Relaxed structures from a DFT study of Ru(EtCp)2 adsorbed on bare amorphous InGaZnO4

They can include metastable forms and reference structures, such as a clean host or a free molecule. Learned potentials proposed many of the starting structures, and made any amorphous part.

A slab (C14Ga12H24In12O51RuZn12), relaxed in r2SCAN+rVV10 with the first 49 atoms held:
126
Lattice="10.829 0 0 0.3179 10.7511 0 0 0 35" pbc="T T F"
H 6.159 1.301 5.038
H 9.985 6.903 5
O 6.706 1.677 5.732
H 1.831 8.44 5.737
O 10.09 6.826 5.95
O 8.868 9.608 6.05
H 6.772 5.285 6.134
O 2.513 8.651 6.381
H 3.297 10.146 6.561
Zn 3.717 7.121 6.902
Zn 6.086 3.032 7.03
O 6.423 4.947 6.963
O 2.601 5.678 7.016
In 7.698 0.346 7.124
Zn 0.766 6.134 7.088
Ga 9.493 8.29 7.071
O 3.888 10.652 7.162
O 5.386 7.717 7.442
O 4.489 2.702 8.114
O 0.259 7.92 8.051
O 1.716 3.176 8.243
Zn 1.709 9.127 8.236
Ga 4.83 9.322 8.173
O 7.258 2.042 8.269
In 2.622 1.39 8.402
H 9.552 5.044 8.396
O 10.501 5.272 8.447
O 6.345 10.305 8.376
O 8.415 7.617 8.45
In 3.377 4.463 8.578
In 6.727 6.307 8.645
O 9.246 10.389 8.787
O 0.994 0.127 8.881
O 3.435 8.629 9.243
In 5.629 1.426 9.6
O 8.09 4.944 9.619
O 4.987 5.459 9.582
Ga 10.218 0.599 9.681
O 9.913 2.411 9.734
Zn 8.079 2.971 9.749
In 10.23 7.105 9.838
In 7.68 9.351 9.783
In 0.573 3.853 9.89
O 3.678 0.929 10.12
O 2.184 5.177 10.183
Zn 4.381 7.154 10.381
O 6.287 7.765 10.385
O 6.467 2.804 10.964
Zn 2.419 8.977 10.968
O 0.609 8.448 10.9
O 6.55 0.065 11.009
O 10.46 5.535 11.199
O 8.835 8.269 11.17
Zn 5.707 4.572 11.285
Ga 8.725 5.012 11.396
O 9.937 0.259 11.521
O 1.435 2.443 11.486
Ga 2.892 1.274 11.779
O 3.237 7.333 11.921
Ga 7.154 7.519 12.111
Ga 10.236 9.216 12.101
In 2.352 5.428 12.219
O 7.191 5.659 12.182
O 9.027 3.421 12.27
O 2.899 10.266 12.286
In 6.368 1.219 12.648
O 4.265 4.633 12.597
In 10.554 1.911 12.706
O 4.319 1.747 12.871
O 5.839 8.368 13.24
Zn 3.949 8.474 13.368
O 8.4 7.902 13.545
Ga 4.673 3.339 13.827
O 10.894 9.415 13.778
O 1.253 4.779 13.858
O 6.515 2.951 13.953
Ga 8.238 3.547 13.955
Zn 1.866 10.343 13.969
O 1.25 1.448 14.115
O 7.249 10.738 14.298
O 9.236 2.067 14.435
Ga 7.081 8.939 14.502
O 2.661 8.728 14.743
O 8.878 5.049 14.825
Zn 0.956 7.997 14.792
Ga 8.691 6.92 15.086
In 1.947 3.072 15.155
Ga 10.766 5.07 15.191
Zn 8.213 0.84 15.423
O 3.9 3.308 15.434
O 10.519 6.874 15.562
H 10.425 10.405 15.689
O 7.497 7.955 16
H 6.04 1.802 16.149
O 0.519 3.858 16.366
C 10.278 10.614 16.75
H 10.609 2.014 16.974
C 6.321 1.448 17.133
H 6.027 10.036 17.118
C 10.322 1.076 17.441
H 9.572 8.634 17.515
C 6.077 0.139 17.666
C 9.913 9.635 17.728
Ru 8.221 0.586 17.932
H 7.084 3.311 18.1
C 6.815 2.27 18.189
H 10.781 3.564 18.689
H 5.832 8.229 18.671
C 10.205 0.838 18.84
H 7.568 8.249 18.877
C 10.068 10.237 19.008
C 6.398 0.15 19.055
C 6.865 1.473 19.368
C 6.623 8.389 19.403
H 9.209 3.417 19.469
C 10.279 3.255 19.608
C 10.561 1.793 19.935
C 6.537 9.777 20.027
H 9.863 9.761 19.955
H 0.802 1.669 20.141
H 6.529 7.62 20.17
H 7.202 1.802 20.34
H 10.621 3.899 20.42
H 5.555 9.903 20.501
H 10.04 1.493 20.85
H 7.273 9.884 20.829

A slab (C14Ga12H24In12O51RuZn12), relaxed in r2SCAN+rVV10 with the first 49 atoms held:
126
Lattice="10.829 0 0 0.3179 10.7511 0 0 0 35" pbc="T T F"
H 6.159 1.301 5.038
H 9.985 6.903 5
O 6.706 1.677 5.732
H 1.831 8.44 5.737
O 10.09 6.826 5.95
O 8.868 9.608 6.05
H 6.772 5.285 6.134
O 2.513 8.651 6.381
H 3.297 10.146 6.561
Zn 3.717 7.121 6.902
Zn 6.086 3.032 7.03
O 6.423 4.947 6.963
O 2.601 5.678 7.016
In 7.698 0.346 7.124
Zn 0.766 6.134 7.088
Ga 9.493 8.29 7.071
O 3.888 10.652 7.162
O 5.386 7.717 7.442
O 4.489 2.702 8.114
O 0.259 7.92 8.051
O 1.716 3.176 8.243
Zn 1.709 9.127 8.236
Ga 4.83 9.322 8.173
O 7.258 2.042 8.269
In 2.622 1.39 8.402
H 9.552 5.044 8.396
O 10.501 5.272 8.447
O 6.345 10.305 8.376
O 8.415 7.617 8.45
In 3.377 4.463 8.578
In 6.727 6.307 8.645
O 9.246 10.389 8.787
O 0.994 0.127 8.881
O 3.435 8.629 9.243
In 5.629 1.426 9.6
O 8.09 4.944 9.619
O 4.987 5.459 9.582
Ga 10.218 0.599 9.681
O 9.913 2.411 9.734
Zn 8.079 2.971 9.749
In 10.23 7.105 9.838
In 7.68 9.351 9.783
In 0.573 3.853 9.89
O 3.678 0.929 10.12
O 2.184 5.177 10.183
Zn 4.381 7.154 10.381
O 6.287 7.765 10.385
O 6.467 2.804 10.964
Zn 2.419 8.977 10.968
O 6.56 0.063 11.009
O 0.61 8.409 10.997
O 10.434 5.53 11.192
O 8.829 8.292 11.182
Zn 5.694 4.55 11.285
O 1.503 2.457 11.4
Ga 8.695 5.013 11.412
O 9.988 0.274 11.52
Ga 2.924 1.263 11.799
O 3.243 7.314 11.922
Ga 7.115 7.517 12.116
Ga 10.208 9.244 12.092
In 2.373 5.401 12.222
O 7.149 5.663 12.164
O 9.018 3.42 12.266
O 2.884 10.251 12.288
In 10.644 2.021 12.599
O 4.259 4.563 12.6
In 6.411 1.141 12.699
O 4.358 1.67 12.903
O 5.797 8.393 13.253
Zn 3.897 8.476 13.367
O 8.365 7.812 13.549
Ga 4.707 3.28 13.841
O 1.218 4.689 13.794
O 6.54 2.875 13.938
O 10.683 9.594 13.87
O 1.372 1.488 13.973
Ga 8.275 3.382 13.987
Zn 1.862 10.385 13.976
O 9.38 1.948 14.33
O 7.51 10.62 14.26
Ga 7.063 8.873 14.529
Zn 9.078 0.112 14.69
O 2.526 8.732 14.687
O 8.861 4.922 14.826
Zn 0.789 8.132 14.943
Ga 10.758 5.021 15.138
Ga 8.597 6.774 15.067
In 1.967 3.06 15.163
O 3.911 3.321 15.433
O 10.445 6.812 15.484
O 7.414 7.816 15.987
H 2.581 0.44 16.139
O 0.511 3.829 16.336
H 10.537 1.875 16.795
C 9.276 0.004 16.968
H 8.262 0.389 16.985
C 10.487 0.804 16.962
C 2.215 0.337 17.172
C 9.969 9.382 17.22
C 1.091 10.677 17.154
H 9.279 8.556 17.282
C 0.572 9.338 17.297
H 3.485 9.156 17.367
H 1.16 8.458 17.523
H 2.286 1.332 17.626
C 3.454 10.112 17.892
H 4.471 10.504 17.928
H 0.816 3.033 18.711
H 3.111 9.939 18.914
Ru 10.606 10.592 18.891
C 0.712 3.366 19.744
H 0.69 4.456 19.726
H 9.398 3.139 19.789
H 1.598 3.064 20.306
H 8.036 0.888 20.416
C 10.267 2.815 20.37
C 9.043 0.519 20.543
C 10.227 1.325 20.5
C 0.508 0.441 20.695
H 1.548 0.729 20.713
H 9.06 9.071 20.844
C 9.733 9.911 20.77
C 0.327 9.861 20.86
H 0.923 8.976 21.02
H 10.137 3.241 21.373

A slab (C14Ga12H24In12O51RuZn12), relaxed in r2SCAN+rVV10 with the first 49 atoms held:
126
Lattice="10.829 0 0 0.3179 10.7511 0 0 0 35" pbc="T T F"
H 6.159 1.301 5.038
H 9.985 6.903 5
O 6.706 1.677 5.732
H 1.831 8.44 5.737
O 10.09 6.826 5.95
O 8.868 9.608 6.05
H 6.772 5.285 6.134
O 2.513 8.651 6.381
H 3.297 10.146 6.561
Zn 3.717 7.121 6.902
Zn 6.086 3.032 7.03
O 6.423 4.947 6.963
O 2.601 5.678 7.016
In 7.698 0.346 7.124
Zn 0.766 6.134 7.088
Ga 9.493 8.29 7.071
O 3.888 10.652 7.162
O 5.386 7.717 7.442
O 4.489 2.702 8.114
O 0.259 7.92 8.051
O 1.716 3.176 8.243
Zn 1.709 9.127 8.236
Ga 4.83 9.322 8.173
O 7.258 2.042 8.269
In 2.622 1.39 8.402
H 9.552 5.044 8.396
O 10.501 5.272 8.447
O 6.345 10.305 8.376
O 8.415 7.617 8.45
In 3.377 4.463 8.578
In 6.727 6.307 8.645
O 9.246 10.389 8.787
O 0.994 0.127 8.881
O 3.435 8.629 9.243
In 5.629 1.426 9.6
O 8.09 4.944 9.619
O 4.987 5.459 9.582
Ga 10.218 0.599 9.681
O 9.913 2.411 9.734
Zn 8.079 2.971 9.749
In 10.23 7.105 9.838
In 7.68 9.351 9.783
In 0.573 3.853 9.89
O 3.678 0.929 10.12
O 2.184 5.177 10.183
Zn 4.381 7.154 10.381
O 6.287 7.765 10.385
O 6.467 2.804 10.964
Zn 2.419 8.977 10.968
O 0.608 8.452 10.895
O 6.548 0.062 11.016
O 10.465 5.543 11.201
O 8.832 8.266 11.174
Zn 5.705 4.568 11.287
Ga 8.726 5.029 11.389
O 9.937 0.256 11.517
O 1.436 2.443 11.483
Ga 2.889 1.269 11.78
O 3.234 7.333 11.919
Ga 7.144 7.526 12.118
Ga 10.235 9.214 12.096
O 9.036 3.432 12.242
In 2.35 5.429 12.218
O 7.19 5.663 12.183
O 2.882 10.266 12.292
O 4.26 4.629 12.598
In 6.357 1.201 12.664
In 10.556 1.909 12.694
O 4.313 1.74 12.873
O 5.819 8.371 13.243
Zn 3.93 8.48 13.37
O 8.375 7.916 13.558
Ga 4.667 3.333 13.827
O 10.878 9.401 13.779
O 6.507 2.949 13.941
Ga 8.229 3.542 13.909
O 1.252 4.785 13.862
Zn 1.839 10.343 13.979
O 1.244 1.452 14.117
O 7.202 10.734 14.349
O 9.207 2.042 14.377
Ga 7.04 8.928 14.53
O 2.642 8.727 14.744
O 8.86 5.034 14.813
Zn 0.947 7.98 14.789
Ga 8.679 6.913 15.081
In 1.94 3.083 15.156
Ga 10.751 5.054 15.187
Zn 8.206 0.84 15.416
O 3.894 3.302 15.435
O 10.505 6.859 15.553
H 9.999 9.954 15.705
O 7.478 7.926 16.01
H 5.995 1.853 16.365
O 0.478 3.825 16.357
H 8.043 3.636 16.6
H 0.235 1.324 16.652
C 9.999 10.309 16.741
C 6.606 2.017 17.244
C 10.532 0.6 17.251
C 7.655 2.989 17.373
H 8.695 8.822 17.774
Ru 8.487 1.017 17.92
C 9.398 9.641 17.86
C 6.405 1.421 18.521
H 8.237 5.756 18.484
H 9.985 3.953 18.55
C 10.471 0.547 18.668
C 8.101 3.009 18.724
H 5.682 0.656 18.754
C 9.897 10.239 19.053
H 0.162 1.215 19.337
C 9.147 3.936 19.254
C 7.317 2.035 19.432
C 8.599 5.355 19.434
H 9.38 6.022 19.803
H 7.766 5.375 20.14
H 9.525 3.555 20.208
C 9.593 9.776 20.445
H 7.408 1.802 20.483
H 8.517 9.603 20.535
H 10.063 8.795 20.579
H 9.347 0.967 21.415
H 0.02 0.054 21.527
C 10.08 10.716 21.538
H 9.788 10.348 22.522

A slab (C14Ga12H24In12O51RuZn12), relaxed in r2SCAN+rVV10 with the first 49 atoms held:
126
Lattice="10.829 0 0 0.3179 10.7511 0 0 0 35" pbc="T T F"
H 6.159 1.301 5.038
H 9.985 6.903 5
O 6.706 1.677 5.732
H 1.831 8.44 5.737
O 10.09 6.826 5.95
O 8.868 9.608 6.05
H 6.772 5.285 6.134
O 2.513 8.651 6.381
H 3.297 10.146 6.561
Zn 3.717 7.121 6.902
Zn 6.086 3.032 7.03
O 6.423 4.947 6.963
O 2.601 5.678 7.016
In 7.698 0.346 7.124
Zn 0.766 6.134 7.088
Ga 9.493 8.29 7.071
O 3.888 10.652 7.162
O 5.386 7.717 7.442
O 4.489 2.702 8.114
O 0.259 7.92 8.051
O 1.716 3.176 8.243
Zn 1.709 9.127 8.236
Ga 4.83 9.322 8.173
O 7.258 2.042 8.269
In 2.622 1.39 8.402
H 9.552 5.044 8.396
O 10.501 5.272 8.447
O 6.345 10.305 8.376
O 8.415 7.617 8.45
In 3.377 4.463 8.578
In 6.727 6.307 8.645
O 9.246 10.389 8.787
O 0.994 0.127 8.881
O 3.435 8.629 9.243
In 5.629 1.426 9.6
O 8.09 4.944 9.619
O 4.987 5.459 9.582
Ga 10.218 0.599 9.681
O 9.913 2.411 9.734
Zn 8.079 2.971 9.749
In 10.23 7.105 9.838
In 7.68 9.351 9.783
In 0.573 3.853 9.89
O 3.678 0.929 10.12
O 2.184 5.177 10.183
Zn 4.381 7.154 10.381
O 6.287 7.765 10.385
O 6.467 2.804 10.964
Zn 2.419 8.977 10.968
O 6.561 0.063 11.009
O 0.61 8.41 10.996
O 10.434 5.531 11.192
O 8.829 8.293 11.182
Zn 5.693 4.55 11.286
O 1.504 2.458 11.4
Ga 8.695 5.014 11.412
O 9.988 0.276 11.521
Ga 2.925 1.263 11.799
O 3.242 7.314 11.922
Ga 7.114 7.517 12.117
Ga 10.208 9.245 12.091
In 2.371 5.401 12.222
O 7.149 5.664 12.164
O 9.017 3.422 12.265
O 2.883 10.252 12.288
In 10.644 2.023 12.6
O 4.258 4.563 12.601
In 6.412 1.143 12.697
O 4.359 1.67 12.902
O 5.795 8.393 13.252
Zn 3.895 8.477 13.367
O 8.363 7.813 13.55
Ga 4.706 3.28 13.842
O 1.216 4.694 13.797
O 6.54 2.878 13.937
O 10.682 9.595 13.869
O 1.371 1.491 13.975
Ga 8.275 3.385 13.987
Zn 1.861 10.388 13.976
O 9.379 1.95 14.328
O 7.509 10.622 14.258
Ga 7.061 8.874 14.528
Zn 9.076 0.113 14.687
O 2.524 8.734 14.687
O 8.861 4.924 14.827
Zn 0.787 8.131 14.937
Ga 10.757 5.025 15.144
Ga 8.594 6.776 15.069
In 1.965 3.065 15.168
O 3.911 3.319 15.433
O 10.442 6.816 15.489
O 7.412 7.819 15.987
H 2.569 0.457 16.14
O 0.514 3.837 16.343
H 10.544 1.889 16.802
C 9.27 0.026 16.958
H 8.259 0.42 16.975
C 10.485 0.817 16.958
C 2.209 0.337 17.174
C 9.952 9.402 17.216
C 1.083 10.683 17.155
H 9.255 8.58 17.275
H 3.469 9.148 17.328
C 0.555 9.348 17.297
H 1.139 8.464 17.518
H 2.284 1.325 17.643
C 3.449 10.096 17.868
H 4.468 10.482 17.901
H 3.116 9.909 18.891
Ru 10.591 10.611 18.887
H 10.864 7.355 19.575
H 10.499 2.383 20.312
H 8.113 1.132 20.37
C 9.076 0.667 20.516
C 10.338 1.331 20.488
C 0.521 0.346 20.703
H 1.585 0.528 20.739
C 11.02 7.292 20.653
H 1.92 8.58 20.752
H 8.866 9.267 20.819
C 9.627 10.029 20.755
H 0.772 6.393 20.863
C 11.038 9.819 20.87
H 10.043 7.172 21.125
C 0.91 8.532 21.17
H 1.037 8.453 22.257
